Relaxed point defects in SnWO4 (Pnna)

Each is one defect in a periodic cell, named by the atoms that it adds and removes. Nearby atoms may have rearranged, and its site needn't be the most stable one. Unless it was free, the lattice is the bulk crystal's, which may come from another functional.

One interstitial Ni atom (NiO64Sn16W16, charge +2, atomic moments summing to 1.9 μB), loosely relaxed in r2SCAN:
97
Lattice="11.2598 0 0 5.6299 0 -10.032 0 11.7166 0" pbc="T T T"
O 9.181 8.24 -10.013
O 14.805 8.23 -10.014
O 11.985 8.321 -10.015
O 14.649 1.197 -9.555
O 9.003 1.168 -9.522
O 16.358 10.471 -9.546
O 10.573 10.563 -9.459
Sn 12.963 0.064 -9.012
Sn 7.017 11.686 -8.955
W 9.272 3.037 -8.844
W 14.983 2.954 -8.774
W 10.358 8.763 -8.768
W 15.982 8.786 -8.785
Sn 6.965 5.913 -8.594
Sn 12.66 5.867 -8.602
Ni 10.466 0.486 -8.359
O 14.619 4.628 -8.03
O 9.031 4.655 -8.029
O 5.107 7.075 -8.022
O 10.721 7.073 -8.012
O 10.522 2.324 -7.634
O 13.331 2.349 -7.553
O 4.901 2.394 -7.549
O 7.719 2.402 -7.533
O 6.38 9.33 -7.512
O 9.213 9.298 -7.481
O 12.002 9.338 -7.522
O 14.824 9.327 -7.525
O 6.17 4.638 -7.013
O 11.778 4.597 -7.04
O 7.899 7.082 -6.998
O 13.537 7.077 -7.014
Sn 4.215 5.87 -6.417
Sn 9.879 5.874 -6.4
W 6.544 2.931 -6.275
W 12.153 2.901 -6.292
W 7.56 8.785 -6.279
W 13.163 8.786 -6.273
Sn 4.218 -0.001 -6.111
Sn 9.813 11.635 -5.949
O 6.169 1.225 -5.546
O 11.756 1.196 -5.55
O 7.964 10.527 -5.538
O 13.543 10.484 -5.522
O 10.496 3.444 -5.054
O 13.323 3.44 -5.048
O 4.89 3.47 -5.03
O 7.711 3.463 -5.01
O 3.56 8.233 -5.011
O 9.192 8.231 -4.993
O 12.001 8.233 -5.015
O 6.411 8.279 -4.992
O 3.353 1.217 -4.523
O 8.982 1.192 -4.522
O 5.085 10.491 -4.525
O 10.728 10.486 -4.509
Sn 7.018 0.01 -3.937
Sn 12.671 11.704 -3.946
W 3.736 2.914 -3.778
W 9.346 2.931 -3.775
W 4.736 8.788 -3.78
W 10.366 8.744 -3.743
Sn 12.694 5.826 -3.604
Sn 7.028 5.88 -3.6
O 3.351 4.62 -3.036
O 9.019 4.615 -3.02
O 5.121 7.078 -3.039
O 10.713 7.062 -3.004
O 2.082 2.379 -2.503
O 4.904 2.361 -2.531
O 7.72 2.358 -2.501
O 10.547 2.375 -2.539
O 3.584 9.324 -2.499
O 9.197 9.312 -2.496
O 12.001 9.322 -2.513
O 6.374 9.354 -2.491
O 6.18 4.614 -2.029
O 11.802 4.629 -2.002
O 2.284 7.079 -2.023
O 7.873 7.089 -1.975
Sn 4.243 5.853 -1.461
Sn 9.872 5.82 -1.411
W 0.888 2.907 -1.286
W 6.543 2.919 -1.264
W 1.912 8.766 -1.267
W 7.545 8.79 -1.262
Sn 4.144 11.626 -1.229
Sn 9.917 11.69 -1.157
O 0.547 1.222 -0.513
O 6.168 1.234 -0.451
O 2.272 10.496 -0.549
O 7.965 10.518 -0.523
O 4.846 3.489 -0.054
O 2.075 3.461 0.001
O 7.703 3.474 -0.01
O 10.499 3.466 -0.023
O 0.753 8.226 -0.004

One interstitial Ni atom (NiO64Sn16W16, charge +4), loosely relaxed in r2SCAN:
97
Lattice="11.2598 0 0 5.6299 0 -10.032 0 11.7166 0" pbc="T T T"
O 10.452 3.674 -9.95
O 6.45 8.237 -10.013
O 12.101 8.192 -9.989
O 9.053 1.235 -9.588
O 14.581 1.262 -9.583
O 10.731 10.483 -9.581
O 16.393 10.508 -9.551
Ni 10.49 5.364 -9.205
Sn 12.706 0.023 -8.964
Sn 6.966 11.659 -8.978
W 14.944 2.926 -8.829
W 10.427 8.822 -8.834
W 16.001 8.799 -8.79
W 9.2 2.81 -8.677
Sn 6.974 5.927 -8.638
Sn 12.839 5.772 -8.494
O 10.618 6.915 -8.173
O 9.019 4.717 -8.105
O 14.574 4.734 -8.103
O 5.124 7.118 -8.007
O 7.679 2.432 -7.579
O 13.292 2.414 -7.568
O 9.245 9.275 -7.566
O 14.821 9.341 -7.559
O 4.807 2.442 -7.525
O 10.476 2.386 -7.506
O 11.992 9.235 -7.549
O 6.404 9.374 -7.522
O 11.777 4.648 -7.071
O 13.584 7.047 -7.1
O 6.15 4.65 -7.043
O 7.904 7.086 -7.005
Sn 4.247 5.897 -6.423
W 12.169 2.921 -6.26
Sn 9.768 5.923 -6.316
W 7.563 8.805 -6.28
W 13.193 8.797 -6.269
Sn 4.264 0.045 -6.164
W 6.466 2.99 -6.225
Sn 9.865 11.671 -6.078
O 6.175 1.228 -5.584
O 13.503 10.478 -5.564
O 11.849 1.246 -5.503
O 7.961 10.495 -5.522
O 7.718 3.493 -5.073
O 13.378 3.508 -5.065
O 3.579 8.23 -5.065
O 4.925 3.479 -4.985
O 10.535 3.489 -5.016
O 9.234 8.232 -5.022
O 12.032 8.205 -5.048
O 6.405 8.261 -5.011
O 3.409 1.235 -4.522
O 8.96 1.24 -4.514
O 5.069 10.501 -4.549
O 10.776 10.48 -4.468
Sn 7.085 0.053 -3.955
Sn 12.664 11.681 -3.907
W 3.689 2.904 -3.757
W 9.363 2.942 -3.767
W 4.752 8.83 -3.823
W 10.386 8.764 -3.752
Sn 7.066 5.903 -3.617
Sn 12.675 5.847 -3.543
O 8.972 4.634 -3.023
O 3.337 4.662 -2.965
O 5.134 7.074 -3.022
O 10.741 7.062 -2.99
O 2.047 2.401 -2.578
O 3.587 9.3 -2.554
O 4.83 2.428 -2.463
O 10.496 2.367 -2.518
O 7.63 2.465 -2.507
O 12.108 9.214 -2.528
O 6.36 9.326 -2.484
O 9.219 9.326 -2.508
O 11.754 4.632 -2.01
O 6.066 4.729 -1.999
O 7.931 7.092 -2.023
O 2.434 6.942 -1.895
Sn 4.274 5.892 -1.623
Sn 9.845 5.833 -1.435
W 0.898 2.922 -1.271
W 7.568 8.792 -1.272
W 6.484 2.983 -1.243
W 1.991 8.762 -1.229
Sn 4.244 11.705 -1.169
Sn 9.849 11.686 -1.151
O 0.542 1.224 -0.538
O 6.125 1.33 -0.46
O 2.32 10.463 -0.524
O 7.928 10.506 -0.523
O 3.674 8.222 -0.082
O 2.077 3.467 -0.046
O 10.506 3.469 -0.016
O 7.658 3.591 -0.007
O 9.244 8.24 -0.024

One interstitial Ni atom (NiO64Sn16W16, atomic moments summing to 1.9 μB), loosely relaxed in r2SCAN:
97
Lattice="11.2598 0 0 5.6299 0 -10.032 0 11.7166 0" pbc="T T T"
O 16.184 3.445 -10
O 7.728 3.458 -10.005
O 10.552 3.502 -9.98
O 13.35 3.493 -10.028
O 10.702 10.486 -9.556
O 9.011 1.186 -9.508
O 14.609 1.2 -9.529
O 16.356 10.487 -9.536
Ni 10.264 5.295 -9.28
Sn 12.687 0.029 -8.97
Sn 7.019 11.707 -8.957
W 14.943 2.912 -8.78
W 10.355 8.797 -8.822
W 15.981 8.786 -8.793
W 9.243 2.867 -8.713
Sn 12.833 5.778 -8.619
Sn 7.033 5.882 -8.573
O 10.545 6.965 -8.175
O 14.643 4.654 -8.028
O 5.098 7.089 -8.026
O 8.983 4.649 -7.905
O 9.18 9.305 -7.56
O 14.793 9.322 -7.559
O 4.902 2.385 -7.531
O 7.734 2.377 -7.494
O 10.549 2.391 -7.524
O 13.369 2.395 -7.502
O 11.947 9.227 -7.534
O 6.375 9.332 -7.528
O 6.166 4.644 -7.011
O 11.827 4.652 -7.003
O 7.904 7.071 -6.958
O 13.551 7.056 -7.003
Sn 4.25 5.85 -6.415
W 12.129 2.928 -6.272
Sn 9.871 5.911 -6.326
W 7.549 8.803 -6.274
W 13.164 8.766 -6.277
W 6.472 2.935 -6.243
Sn 4.232 0.047 -6.127
Sn 9.884 0.027 -6.097
O 13.504 10.48 -5.558
O 6.171 1.19 -5.545
O 11.808 1.203 -5.522
O 7.922 10.498 -5.525
O 4.931 3.449 -4.985
O 7.73 3.454 -5.023
O 10.547 3.464 -4.994
O 13.363 3.454 -5.021
O 12.011 8.22 -5.012
O 3.562 8.255 -5.047
O 6.383 8.269 -5.011
O 9.208 8.255 -5.021
O 3.38 1.206 -4.5
O 8.995 1.204 -4.494
O 5.082 10.51 -4.544
O 10.738 10.496 -4.508
Sn 7.073 0.038 -3.944
Sn 12.675 11.709 -3.943
W 3.666 2.926 -3.757
W 9.318 2.935 -3.754
W 4.73 8.832 -3.804
W 10.367 8.8 -3.756
Sn 12.639 5.837 -3.6
Sn 7.063 5.855 -3.617
O 3.366 4.688 -3.051
O 5.107 7.098 -3.059
O 9 4.667 -3.037
O 10.716 7.095 -2.994
O 3.553 9.347 -2.554
O 2.124 2.423 -2.47
O 4.901 2.409 -2.504
O 7.737 2.417 -2.465
O 10.549 2.412 -2.512
O 9.184 9.347 -2.519
O 12.015 9.329 -2.525
O 6.356 9.35 -2.507
O 6.172 4.654 -2.032
O 11.81 4.661 -1.969
O 2.315 7.074 -2.033
O 7.903 7.096 -2.022
Sn 4.189 5.957 -1.592
Sn 9.845 5.853 -1.425
W 6.484 2.96 -1.252
W 1.924 8.801 -1.259
W 7.537 8.795 -1.271
W 0.875 2.939 -1.237
Sn 9.865 0.014 -1.103
Sn 4.258 0.053 -1.114
O 0.554 1.204 -0.521
O 6.157 1.224 -0.511
O 2.261 10.491 -0.524
O 7.912 10.495 -0.515
O 3.57 8.27 -0.075
O 0.75 8.235 -0.023
O 6.381 8.243 -0.007
O 9.196 8.236 -0.019

One interstitial Ni atom (NiO64Sn16W16, charge +1, atomic moments summing to 1 μB), loosely relaxed in r2SCAN:
97
Lattice="11.2598 0 0 5.6299 0 -10.032 0 11.7166 0" pbc="T T T"
O 16.154 3.492 -10.029
O 6.394 8.261 -10.019
O 9.185 8.264 -10.01
O 14.805 8.253 -10.014
O 11.968 8.36 -10.001
O 8.985 1.236 -9.683
O 14.636 1.233 -9.559
O 16.36 10.495 -9.527
O 10.529 10.607 -9.39
Sn 12.84 0.099 -8.96
Sn 7.056 11.692 -8.991
W 9.311 2.992 -8.845
W 14.986 2.955 -8.777
W 10.356 8.784 -8.756
W 15.981 8.797 -8.777
Sn 7.004 5.895 -8.616
Sn 12.659 5.864 -8.599
Ni 10.249 0.557 -8.3
O 9.015 4.649 -8.05
O 14.603 4.64 -8.03
O 5.1 7.086 -8.029
O 10.707 7.085 -8.007
O 10.524 2.348 -7.568
O 7.711 2.384 -7.579
O 13.323 2.358 -7.564
O 4.89 2.395 -7.536
O 6.369 9.339 -7.488
O 9.196 9.291 -7.461
O 11.991 9.342 -7.498
O 14.819 9.333 -7.519
O 6.177 4.63 -7.042
O 11.78 4.613 -7.038
O 7.885 7.078 -6.996
O 13.533 7.082 -7.012
Sn 9.864 5.844 -6.42
Sn 4.221 5.871 -6.432
W 6.559 2.928 -6.301
W 12.165 2.911 -6.281
W 7.559 8.782 -6.271
W 13.165 8.788 -6.262
Sn 4.223 0.002 -6.111
Sn 9.823 11.617 -5.941
O 6.19 1.226 -5.558
O 11.811 1.227 -5.507
O 7.956 10.507 -5.497
O 13.548 10.485 -5.508
O 7.749 3.467 -5.067
O 13.366 3.469 -5.066
O 4.927 3.471 -5.015
O 10.531 3.459 -5.025
O 3.566 8.227 -5.022
O 9.194 8.222 -4.984
O 12.005 8.233 -5.002
O 6.408 8.261 -4.981
O 3.37 1.226 -4.516
O 8.996 1.197 -4.501
O 5.088 10.489 -4.529
O 10.739 10.484 -4.469
Sn 7.025 0.025 -3.931
Sn 12.698 11.713 -3.921
W 3.74 2.936 -3.783
W 9.356 2.94 -3.768
W 4.74 8.785 -3.788
W 10.363 8.748 -3.733
Sn 12.678 5.844 -3.598
Sn 7.026 5.902 -3.605
O 3.358 4.638 -3.036
O 9.015 4.632 -3.028
O 5.115 7.078 -3.029
O 10.717 7.066 -2.984
O 2.072 2.397 -2.519
O 4.882 2.378 -2.51
O 7.709 2.393 -2.549
O 10.529 2.388 -2.515
O 3.577 9.314 -2.516
O 9.184 9.314 -2.493
O 12 9.319 -2.504
O 6.365 9.362 -2.493
O 6.166 4.634 -2.043
O 11.791 4.642 -2.004
O 2.283 7.079 -2.009
O 7.863 7.098 -1.966
Sn 9.848 5.832 -1.404
Sn 4.243 5.859 -1.448
W 0.903 2.932 -1.274
W 6.551 2.94 -1.281
W 1.921 8.779 -1.264
W 7.537 8.817 -1.253
Sn 4.239 11.656 -1.231
Sn 9.887 11.713 -1.12
O 2.289 10.516 -0.583
O 0.542 1.243 -0.508
O 6.205 1.237 -0.536
O 7.936 10.529 -0.53
O 2.089 3.506 -0.02
O 4.907 3.494 -0.013
O 7.726 3.494 -0.04

One interstitial Ni atom (NiO64Sn16W16, charge +3, atomic moments summing to 0.9 μB), loosely relaxed in r2SCAN:
97
Lattice="11.2598 0 0 5.6299 0 -10.032 0 11.7166 0" pbc="T T T"
O 10.457 3.661 -9.955
O 9.047 1.23 -9.587
O 14.595 1.242 -9.568
O 10.705 10.511 -9.558
O 16.378 10.51 -9.541
Ni 10.431 5.379 -9.258
Sn 12.699 0.028 -8.964
Sn 6.971 11.66 -8.979
W 14.981 2.911 -8.805
W 10.388 8.831 -8.83
W 15.99 8.795 -8.794
W 9.22 2.802 -8.671
Sn 6.998 5.926 -8.615
Sn 12.918 5.764 -8.549
O 10.527 6.938 -8.217
O 9.04 4.683 -8.042
O 14.637 4.666 -8.039
O 5.113 7.106 -8.027
O 7.706 2.404 -7.558
O 11.974 9.206 -7.554
O 9.218 9.299 -7.553
O 14.815 9.332 -7.556
O 4.867 2.388 -7.535
O 10.511 2.363 -7.523
O 13.33 2.388 -7.544
O 6.394 9.356 -7.526
O 11.805 4.63 -7.064
O 6.176 4.633 -7.046
O 13.593 7.036 -7.031
O 7.901 7.076 -6.979
Sn 4.268 5.898 -6.397
W 12.183 2.925 -6.266
Sn 9.814 5.923 -6.332
W 7.557 8.804 -6.276
W 13.183 8.77 -6.275
Sn 4.248 0.028 -6.156
W 6.481 2.972 -6.222
Sn 9.861 11.693 -6.081
O 6.186 1.217 -5.569
O 13.506 10.469 -5.57
O 11.832 1.24 -5.508
O 7.939 10.494 -5.512
O 7.72 3.484 -5.057
O 3.577 8.239 -5.053
O 4.925 3.47 -5.008
O 10.529 3.483 -5.023
O 13.373 3.5 -5.046
O 9.221 8.242 -5.024
O 12.02 8.205 -5.04
O 6.392 8.258 -5.013
O 5.073 10.508 -4.552
O 3.41 1.233 -4.524
O 8.968 1.233 -4.5
O 10.764 10.489 -4.49
Sn 7.076 0.045 -3.943
Sn 12.656 11.673 -3.932
W 3.699 2.903 -3.76
W 9.369 2.94 -3.762
W 4.749 8.837 -3.817
W 10.376 8.776 -3.756
Sn 12.659 5.848 -3.573
Sn 7.07 5.899 -3.611
O 8.986 4.636 -3.023
O 3.354 4.668 -3
O 5.128 7.087 -3.021
O 10.729 7.079 -2.996
O 2.078 2.402 -2.552
O 3.577 9.323 -2.558
O 4.856 2.424 -2.484
O 10.516 2.376 -2.516
O 7.652 2.452 -2.498
O 9.208 9.342 -2.517
O 12.08 9.256 -2.549
O 6.368 9.351 -2.519
O 11.783 4.63 -2.002
O 6.093 4.714 -1.992
O 7.918 7.103 -2.019
O 2.401 6.988 -1.938
Sn 4.242 5.906 -1.634
Sn 9.852 5.846 -1.426
W 0.914 2.927 -1.26
W 1.963 8.78 -1.251
W 7.548 8.803 -1.28
W 6.505 2.987 -1.236
Sn 4.245 11.709 -1.163
Sn 9.85 11.7 -1.141
O 0.553 1.224 -0.533
O 6.121 1.329 -0.455
O 2.289 10.488 -0.549
O 7.915 10.519 -0.534
O 3.617 8.277 -0.083
O 2.084 3.474 -0.021
O 10.528 3.46 -0.007
O 7.694 3.552 0.001
O 6.402 8.249 -0.006
O 0.784 8.251 -0.012
O 9.212 8.256 -0.021
